Relaxed structures from a DFT study of F on O's site in amorphous In-Ga-Zn oxide (In:Ga:Zn = 3:1:1)

They can include metastable forms and reference structures, such as a clean host or a free molecule. Learned potentials proposed many of the starting structures, and made any amorphous part.

A periodic cell (FGa14In42O97Zn14, charge +1), relaxed in r2SCAN:
168
Lattice="13.0419 0 0 0 13.0419 0 0 0 13.0419" pbc="T T T"
In 4.791 0.675 0.022
O 3.052 4.29 0.108
In 7.935 12.591 0.07
O 1.555 6.912 0.302
In 6.81 9.671 0.338
O 9.956 12.261 0.392
O 11.383 1.545 0.672
O 9.002 9.498 0.686
In 5.049 4.458 0.774
O 4.988 6.572 0.832
O 7.527 4.434 0.905
In 3.295 8.129 0.897
O 6.181 11.666 0.942
O 5.65 2.458 1.135
O 11.305 4.603 1.091
In 12.757 6.227 1.115
O 1.487 2.412 1.272
Ga 9.43 4.858 1.348
In 1.476 11.072 1.287
O 8.111 0.997 1.736
In 12.574 2.96 1.682
O 3.892 0.489 1.85
Ga 7.446 2.784 1.94
In 6.927 6.871 1.896
Zn 2.322 4.115 1.968
O 9.134 6.583 2.035
In 9.918 10.744 2.01
O 3.314 10.284 2.118
O 6.565 8.876 2.345
O 0.933 12.795 2.308
In 10.138 1.18 2.431
O 9.294 3.34 2.479
O 0.592 4.769 2.489
In 4.819 11.728 2.49
Zn 2.14 1.099 2.579
O 4.05 4.224 2.728
O 3.125 7.427 2.83
O 0.217 10.272 2.83
O 12.268 7.141 3.05
O 10.871 12.32 3.144
In 4.728 2.066 3.235
O 8.268 11.376 3.304
O 11.692 2.29 3.489
Zn 10.068 7.433 3.468
O 10.394 9.341 3.518
Zn 7.48 0.21 3.558
O 6.654 2.733 3.636
O 6.293 5.862 3.586
In 12.846 12.104 3.814
O 5.615 0.128 3.855
In 3.522 9.174 3.882
Ga 0.007 5.718 3.969
In 4.2 5.955 3.975
O 2.883 1.873 4.135
In 7.142 9.794 4.149
In 12.357 9.082 4.176
Zn 10.347 3.661 4.32
O 5.109 10.525 4.296
O 9.072 0.806 4.531
O 11.612 5.079 4.881
In 6.69 4.297 5.007
O 1.499 5.771 5.099
In 9.785 11.845 5.057
O 1.994 9.661 5.224
Zn 12.412 1.914 5.285
O 8.723 3.982 5.347
O 9.652 7.295 5.442
O 3.813 7.564 5.359
O 0.389 0.195 5.546
O 11.803 11.108 5.543
Zn 5 12.147 5.472
O 4.708 4.621 5.569
O 6.782 8.364 5.626
O 12.809 7.916 5.795
O 8.455 10.471 5.901
O 0.864 2.832 6.039
O 3.162 12.449 5.986
In 2.322 1.308 6.106
In 1.844 7.697 6.079
Zn 8.77 5.726 6.173
O 10.893 2.536 6.266
In 8.932 1.794 6.418
Ga 1.166 4.541 6.444
In 11.386 6.567 6.428
Zn 5.097 8.524 6.435
Zn 8.525 8.616 6.487
Ga 2.623 10.815 6.557
O 6.275 12.797 6.703
O 4.124 2.146 6.864
O 6.99 2.501 6.931
Ga 12.836 11.994 6.856
O 7.087 5.552 7.072
Ga 4.183 3.992 7.192
O 4.236 10.17 7.18
O 9.357 12.826 7.158
Zn 7.713 11.661 7.271
Ga 5.655 1.292 7.42
O 12.791 5.219 7.507
O 1.081 10.863 7.553
O 2.48 4.467 7.699
O 10.079 5.397 7.676
In 11.234 3.592 8.026
O 1.794 7.471 8.121
O 4.692 7.7 8.227
O 8.358 8.089 8.347
O 12.18 12.939 8.266
In 7.397 3.948 8.438
O 11.391 7.751 8.529
O 1.842 1.261 8.58
O 9.302 2.755 8.589
In 6.567 6.925 8.616
O 5.24 4.235 8.682
O 6.91 10.896 8.875
Zn 1.608 3.193 8.974
In 0.067 6.649 8.982
In 4.971 9.931 9.141
In 10.278 12.566 9.109
O 5.273 1.016 9.218
O 12.685 2.787 9.267
In 9.65 6.645 9.335
O 9.984 10.518 9.296
Ga 3.164 7.613 9.357
Zn 1.31 10.304 9.418
Ga 0.016 0.942 9.619
Ga 11.148 9.206 9.742
In 3.313 0.28 9.761
O 7.868 5.645 9.846
O 3.01 9.388 9.948
O 8.538 0.257 10.059
F 11.334 5.357 10.122
In 8.149 9.601 10.081
O 1.593 12.074 10.121
O 6.302 8.42 10.222
Ga 8.761 2.042 10.262
O 7.123 2.971 10.348
In 6.526 12.523 10.277
O 12.812 9.515 10.367
O 4.551 11.629 10.402
In 4.836 3.282 10.494
O 2.619 3.841 10.5
O 11.424 0.336 10.742
O 0.933 6.897 10.725
O 3.724 6.686 10.827
O 9.81 8.253 10.785
O 0.821 1.199 11.368
O 3.781 1.652 11.492
O 9.545 3.059 11.568
In 7.82 4.524 11.74
In 2.153 5.57 11.74
O 7.489 10.893 11.662
O 5.697 4.819 11.772
In 5.521 7.158 11.828
Zn 3.539 10.448 11.816
In 11.267 4.133 11.946
Ga 1.255 12.505 11.864
O 6.565 0.635 12.019
In 0.396 8.433 12.068
In 1.902 2.703 12.226
O 0.251 4.264 12.358
O 9.566 5.557 12.478
Ga 11.462 0.025 12.599
O 4.756 9.088 12.676
O 12.898 11.866 12.848
O 2.835 12.123 12.758
O 7.373 7.528 12.859
In 9.601 7.688 12.906
O 1.908 9.556 12.889
O 11.748 7.661 13.028

A periodic cell (FGa14In42O97Zn14, charge +1), relaxed in HSE06:
168
Lattice="13.0419 0 0 0 13.0419 0 0 0 13.0419" pbc="T T T"
O 3.051 4.265 0.089
In 7.927 12.571 0.092
O 1.63 6.898 0.25
In 6.867 9.642 0.358
O 9.93 12.223 0.405
O 11.353 1.492 0.736
O 9.062 9.465 0.692
In 5.036 4.471 0.768
O 5.007 6.569 0.816
O 7.552 4.403 0.888
In 3.296 8.151 0.896
In 12.852 6.088 0.996
O 6.283 11.584 1.021
O 5.648 2.484 1.126
O 11.298 4.544 1.083
O 1.446 2.361 1.207
In 1.458 11.072 1.293
Ga 9.435 4.842 1.365
O 8.116 0.997 1.75
In 12.544 2.895 1.714
O 3.928 0.49 1.807
Ga 7.462 2.782 1.94
In 6.913 6.856 1.876
Zn 2.339 4.016 1.965
In 9.902 10.735 2.039
O 9.092 6.546 2.068
O 3.305 10.296 2.122
O 6.667 8.848 2.368
In 4.821 11.721 2.445
O 0.97 12.721 2.436
Zn 2.154 1.061 2.49
In 10.124 1.157 2.487
O 9.287 3.34 2.509
O 0.599 4.633 2.47
O 4.058 4.243 2.714
O 3.194 7.454 2.817
O 0.187 10.262 2.807
O 12.589 7.072 2.872
In 4.748 2.057 3.201
O 10.859 12.293 3.168
O 8.291 11.358 3.349
O 11.666 2.275 3.521
O 10.411 9.251 3.467
Zn 7.483 0.184 3.559
O 6.644 2.743 3.62
O 6.294 5.87 3.584
Zn 9.726 7.479 3.569
O 5.608 0.123 3.809
Ga 0.053 5.653 3.909
In 12.384 8.86 3.917
In 3.521 9.19 3.883
In 12.817 12.028 3.883
O 2.889 1.901 4.037
In 4.211 5.962 3.972
In 7.12 9.816 4.169
Zn 10.33 3.68 4.332
O 5.105 10.53 4.26
O 9.057 0.806 4.567
O 11.579 5.156 4.789
In 6.69 4.304 4.974
O 1.499 5.753 5.087
In 9.78 11.879 5.118
O 2.019 9.667 5.232
Zn 12.402 1.915 5.317
O 3.79 7.559 5.347
O 8.693 3.998 5.367
Zn 4.991 12.155 5.434
O 9.591 7.296 5.506
O 0.407 0.217 5.562
O 4.728 4.618 5.565
O 6.765 8.407 5.644
O 11.751 11.235 5.623
O 12.789 7.912 5.688
O 8.449 10.501 5.924
O 3.155 12.454 5.945
In 2.336 1.314 5.972
O 0.89 2.842 6.004
In 1.813 7.703 6.033
O 10.879 2.576 6.28
Zn 8.746 5.709 6.253
In 8.924 1.808 6.449
Ga 1.171 4.547 6.442
In 11.391 6.577 6.378
Zn 5.061 8.521 6.44
Zn 8.492 8.662 6.531
Ga 2.62 10.834 6.559
O 6.269 12.805 6.656
O 4.104 2.118 6.834
Ga 12.836 12.058 6.9
O 6.985 2.485 6.968
O 7.063 5.562 7.137
Ga 4.179 3.961 7.167
O 4.225 10.189 7.197
O 9.335 12.867 7.213
Zn 7.692 11.691 7.289
Ga 5.639 1.274 7.414
O 12.794 5.248 7.48
O 1.089 10.916 7.564
O 2.487 4.453 7.684
O 10.117 5.433 7.677
In 11.216 3.618 8.041
O 1.804 7.469 8.069
O 4.718 7.722 8.237
O 12.166 12.977 8.317
O 8.359 8.107 8.379
In 7.353 3.942 8.463
O 11.402 7.773 8.527
O 9.285 2.795 8.598
O 1.811 1.263 8.676
O 5.208 4.167 8.677
In 6.58 6.953 8.652
O 6.905 10.905 8.897
Zn 1.612 3.192 8.955
In 0.077 6.685 8.95
In 4.964 9.944 9.149
O 5.263 0.941 9.194
In 10.268 12.577 9.151
O 12.664 2.829 9.268
In 9.656 6.667 9.328
Ga 3.162 7.62 9.33
O 9.989 10.535 9.335
Zn 1.311 10.318 9.425
Ga 0 0.992 9.642
In 3.311 0.274 9.774
Ga 11.151 9.214 9.753
O 7.883 5.655 9.857
O 3.014 9.379 9.936
O 8.526 0.284 10.084
F 11.329 5.397 10.132
In 8.152 9.618 10.1
O 6.309 8.441 10.235
O 1.638 12.053 10.175
Ga 8.754 2.067 10.264
In 6.522 12.515 10.294
O 7.111 2.983 10.372
O 12.817 9.502 10.375
O 4.554 11.619 10.428
In 4.801 3.341 10.517
O 2.6 3.867 10.497
O 1.013 6.918 10.659
O 11.401 0.343 10.781
O 3.784 6.678 10.774
O 9.816 8.256 10.785
O 0.79 1.214 11.39
O 3.773 1.691 11.466
O 9.556 3.095 11.55
In 7.823 4.538 11.743
In 2.225 5.598 11.704
O 7.505 10.882 11.681
O 5.698 4.827 11.781
In 5.527 7.198 11.834
Zn 3.531 10.47 11.835
In 11.247 4.186 11.947
Ga 1.237 12.524 11.884
In 0.424 8.4 12.048
O 6.544 0.586 12.051
In 1.855 2.743 12.194
O 0.233 4.364 12.35
O 9.562 5.571 12.505
Ga 11.43 0.004 12.629
O 4.759 9.093 12.701
O 2.801 12.13 12.79
O 7.384 7.535 12.857
In 9.652 7.682 12.897
O 1.887 9.549 12.907
O 12.894 11.89 12.883
In 4.779 0.776 13.04
O 11.8 7.555 12.963

A periodic cell (FGa14In42O97Zn14, charge -1), relaxed in r2SCAN:
168
Lattice="13.0419 0 0 0 13.0419 0 0 0 13.0419" pbc="T T T"
In 4.882 0.706 0.045
O 3.063 4.255 0.048
O 11.72 7.846 0.116
In 7.907 12.582 0.123
O 1.502 6.802 0.279
In 6.748 9.689 0.399
O 9.911 12.268 0.49
O 11.377 1.555 0.602
In 5.076 4.476 0.726
O 8.95 9.559 0.702
O 4.955 6.587 0.82
O 7.407 4.517 0.92
In 3.255 8.042 0.884
O 6.11 11.723 0.953
O 5.652 2.455 1.116
In 12.672 6.359 1.207
O 1.498 2.4 1.281
Ga 9.48 4.941 1.263
In 1.452 11.005 1.272
O 11.32 4.818 1.402
In 12.55 3.108 1.474
O 3.871 0.48 1.804
O 8.102 1.017 1.752
Ga 7.457 2.837 1.912
Zn 2.357 4.08 1.935
In 6.928 6.865 1.896
O 9.092 6.624 2.08
O 3.311 10.308 2.138
In 9.908 10.753 2.062
O 0.868 12.766 2.154
In 10.164 1.218 2.406
O 9.265 3.379 2.35
O 0.692 4.838 2.446
O 6.543 8.878 2.404
Zn 2.083 1.044 2.548
In 4.789 11.754 2.536
O 4.088 4.246 2.686
O 3.099 7.423 2.842
O 0.224 10.281 2.867
In 4.727 2.088 3.203
O 12.322 7.197 3.17
O 10.894 12.356 3.172
O 8.24 11.405 3.31
O 11.674 2.405 3.378
Zn 10.073 7.446 3.477
O 10.387 9.348 3.523
Zn 7.479 0.252 3.577
O 6.654 2.762 3.609
O 6.279 5.93 3.629
In 12.915 12.145 3.838
O 5.601 0.159 3.872
Ga 0.087 5.692 3.946
In 3.539 9.172 3.876
O 2.875 1.892 4.042
In 4.183 5.953 3.978
Zn 10.347 3.745 4.168
In 7.174 9.8 4.202
In 12.343 9.133 4.253
O 5.128 10.527 4.325
O 9.072 0.856 4.542
O 11.687 5.044 4.846
In 6.715 4.323 4.986
O 1.529 5.806 5.14
In 9.84 11.92 5.071
Zn 12.42 1.993 5.198
O 2.003 9.66 5.201
O 0.428 0.372 5.318
O 8.768 4.077 5.272
O 3.833 7.581 5.371
O 4.717 4.606 5.54
O 9.732 7.346 5.45
O 11.841 11.052 5.489
Zn 5.012 12.145 5.506
O 6.881 8.436 5.769
O 12.818 7.977 5.902
O 8.509 10.544 5.901
In 2.272 1.288 5.978
O 3.161 12.435 5.967
O 0.885 2.882 6.057
In 1.854 7.731 6.125
Zn 8.775 5.813 6.153
O 10.939 2.562 6.298
In 8.988 1.853 6.431
In 11.472 6.487 6.366
Zn 5.127 8.526 6.441
Ga 1.169 4.582 6.497
Ga 2.59 10.824 6.542
Zn 8.722 8.728 6.552
O 6.304 12.808 6.713
O 4.136 2.105 6.76
O 7.014 2.55 6.887
Ga 4.181 3.939 7.142
O 7.095 5.61 7.053
O 4.211 10.166 7.192
O 9.428 12.855 7.158
Ga 12.384 11.085 7.28
Zn 7.763 11.708 7.299
Ga 5.681 1.328 7.388
O 12.814 5.192 7.575
O 10.09 5.482 7.627
O 1.111 10.644 7.594
O 2.522 4.467 7.716
In 11.25 3.66 8.04
O 11.282 9.822 8.002
O 1.768 7.481 8.17
O 4.765 7.7 8.253
In 7.41 4.015 8.418
O 8.545 8.172 8.406
O 12.214 12.652 8.395
O 1.973 1.274 8.498
O 9.281 2.788 8.585
O 5.238 4.171 8.626
In 6.743 7.049 8.586
Zn 1.592 3.213 8.945
O 6.956 10.877 8.882
In 12.846 7.022 8.965
In 5.011 9.915 9.127
O 5.29 1.03 9.189
In 10.252 12.699 9.166
Ga 0.347 0.73 9.328
O 12.669 2.575 9.267
Ga 3.196 7.573 9.325
In 9.879 6.642 9.409
Zn 1.4 10.217 9.451
In 3.388 0.268 9.76
O 8.379 0.342 9.824
O 7.984 5.706 9.805
Ga 11.143 9.608 9.809
F 11.11 4.694 10.039
O 3.078 9.348 9.993
O 1.577 12.101 9.998
O 6.354 8.447 10.233
In 8.192 9.657 10.202
O 9.93 10.927 10.179
Ga 8.636 2.066 10.262
O 7.063 3.063 10.332
In 6.521 12.508 10.28
O 12.888 9.442 10.373
O 4.556 11.618 10.389
In 4.841 3.312 10.475
O 2.599 3.767 10.498
O 0.794 6.731 10.715
O 3.696 6.678 10.832
O 9.932 8.335 10.76
O 11.103 0.71 10.911
O 0.784 1.131 11.235
In 11.58 2.831 11.307
O 3.81 1.609 11.495
O 9.464 2.985 11.599
In 7.883 4.59 11.716
O 5.712 4.882 11.725
In 2.134 5.516 11.679
O 7.372 10.928 11.727
In 5.517 7.173 11.811
Zn 3.522 10.395 11.831
Ga 1.167 12.441 11.786
O 6.631 0.673 11.999
In 0.375 8.319 12.047
In 1.924 2.585 12.237
O 0.069 3.743 12.37
O 9.459 5.687 12.541
Ga 11.36 13.01 12.627
O 4.723 9.078 12.695
O 12.765 11.798 12.685
O 2.71 12.022 12.687
O 7.321 7.616 12.873
In 9.584 7.764 12.906
O 1.873 9.447 12.933

A periodic cell (FGa14In42O97Zn14, charge -1), relaxed in HSE06:
168
Lattice="13.0419 0 0 0 13.0419 0 0 0 13.0419" pbc="T T T"
In 4.883 0.821 0.01
O 3.073 4.254 0.027
O 11.73 7.818 0.102
In 7.9 12.572 0.138
O 1.51 6.791 0.289
In 6.785 9.674 0.408
O 9.887 12.237 0.491
O 11.351 1.523 0.667
In 5.075 4.507 0.742
O 8.981 9.534 0.709
O 4.962 6.6 0.82
O 7.411 4.506 0.905
In 3.255 8.052 0.895
O 6.198 11.653 1.006
O 5.646 2.494 1.114
In 12.673 6.352 1.209
O 1.478 2.416 1.251
Ga 9.48 4.949 1.268
In 1.45 10.997 1.281
O 11.319 4.821 1.392
In 12.521 3.1 1.468
O 3.901 0.478 1.738
O 8.108 1.028 1.759
Ga 7.47 2.847 1.914
Zn 2.344 4.087 1.916
In 6.942 6.876 1.9
O 9.081 6.608 2.104
In 9.891 10.748 2.075
O 3.307 10.324 2.151
O 0.884 12.743 2.173
In 10.156 1.217 2.447
O 9.263 3.394 2.359
O 0.677 4.834 2.444
O 6.595 8.87 2.412
Zn 2.103 1.041 2.468
In 4.795 11.752 2.487
O 4.07 4.267 2.681
O 3.138 7.447 2.844
O 0.251 10.284 2.905
In 4.737 2.088 3.177
O 12.334 7.197 3.157
O 10.886 12.349 3.183
O 8.257 11.393 3.342
O 11.658 2.415 3.388
Zn 10.067 7.445 3.487
O 10.406 9.342 3.511
Zn 7.484 0.235 3.574
O 6.641 2.776 3.595
O 6.275 5.925 3.609
O 5.592 0.158 3.816
In 12.905 12.145 3.838
Ga 0.081 5.694 3.941
In 3.53 9.19 3.885
O 2.896 1.861 3.989
In 4.198 5.964 3.976
Zn 10.334 3.758 4.177
In 12.34 9.129 4.247
In 7.16 9.81 4.206
O 5.125 10.532 4.294
O 9.07 0.841 4.567
O 11.679 5.061 4.844
In 6.718 4.333 4.958
O 1.511 5.808 5.142
In 9.84 11.913 5.085
Zn 12.412 2.001 5.206
O 2.025 9.646 5.231
O 0.428 0.379 5.297
O 8.744 4.09 5.274
O 3.824 7.574 5.365
O 4.74 4.613 5.537
O 9.732 7.337 5.463
O 11.833 11.066 5.504
Zn 4.999 12.162 5.457
O 6.871 8.457 5.759
In 2.281 1.28 5.911
O 12.821 7.967 5.877
O 8.519 10.545 5.911
O 0.912 2.877 6.013
O 3.158 12.431 5.96
In 1.851 7.72 6.125
Zn 8.776 5.804 6.184
O 10.922 2.565 6.313
In 11.478 6.492 6.363
Zn 5.115 8.517 6.444
In 8.984 1.832 6.456
Ga 1.166 4.571 6.484
Zn 8.71 8.722 6.544
Ga 2.6 10.825 6.558
O 6.325 12.811 6.634
O 4.143 2.082 6.727
O 7.023 2.525 6.915
Ga 4.18 3.908 7.116
O 7.096 5.615 7.093
O 4.212 10.164 7.212
O 9.426 12.86 7.19
Ga 12.386 11.084 7.292
Zn 7.75 11.71 7.294
Ga 5.684 1.296 7.369
O 12.816 5.175 7.566
O 10.114 5.495 7.633
O 1.118 10.668 7.602
O 2.525 4.436 7.689
In 11.237 3.663 8.041
O 11.335 9.784 8.012
O 1.777 7.454 8.163
O 4.788 7.706 8.261
In 7.381 4.005 8.424
O 8.539 8.172 8.409
O 12.208 12.643 8.426
O 1.985 1.277 8.526
O 9.263 2.802 8.593
O 5.214 4.129 8.618
In 6.753 7.053 8.61
Zn 1.593 3.207 8.938
O 6.947 10.878 8.887
In 12.858 6.978 8.977
O 5.3 0.921 9.143
In 5.01 9.923 9.137
In 10.248 12.712 9.195
Ga 0.36 0.726 9.327
O 12.651 2.562 9.256
Ga 3.208 7.584 9.311
In 9.874 6.658 9.396
Zn 1.393 10.224 9.461
In 3.398 0.265 9.764
O 7.991 5.705 9.81
Ga 11.156 9.602 9.81
O 8.378 0.347 9.859
F 11.12 4.687 10.035
O 3.081 9.345 9.986
O 1.591 12.107 10.007
O 9.926 10.913 10.134
O 6.359 8.453 10.239
In 8.193 9.665 10.197
Ga 8.603 2.081 10.26
O 7.032 3.078 10.344
In 6.523 12.49 10.29
O 12.886 9.472 10.417
O 4.556 11.607 10.411
In 4.795 3.412 10.498
O 2.565 3.816 10.501
O 0.821 6.751 10.723
O 3.727 6.683 10.811
O 9.928 8.337 10.754
O 11.088 0.712 10.945
O 0.797 1.13 11.227
In 11.551 2.822 11.274
O 3.812 1.665 11.455
O 9.45 2.997 11.583
In 7.883 4.6 11.716
O 5.712 4.911 11.738
In 2.176 5.562 11.686
O 7.387 10.918 11.727
In 5.519 7.204 11.826
Zn 3.53 10.404 11.842
Ga 1.148 12.44 11.787
O 6.618 0.638 12.016
In 0.375 8.319 12.055
In 1.879 2.62 12.212
O 0.007 3.696 12.371
O 9.441 5.7 12.553
O 4.721 9.08 12.716
O 12.751 11.816 12.696
O 2.67 11.997 12.691
Ga 11.339 13.01 12.659
O 7.322 7.621 12.88
In 9.599 7.765 12.888
O 1.858 9.425 12.97
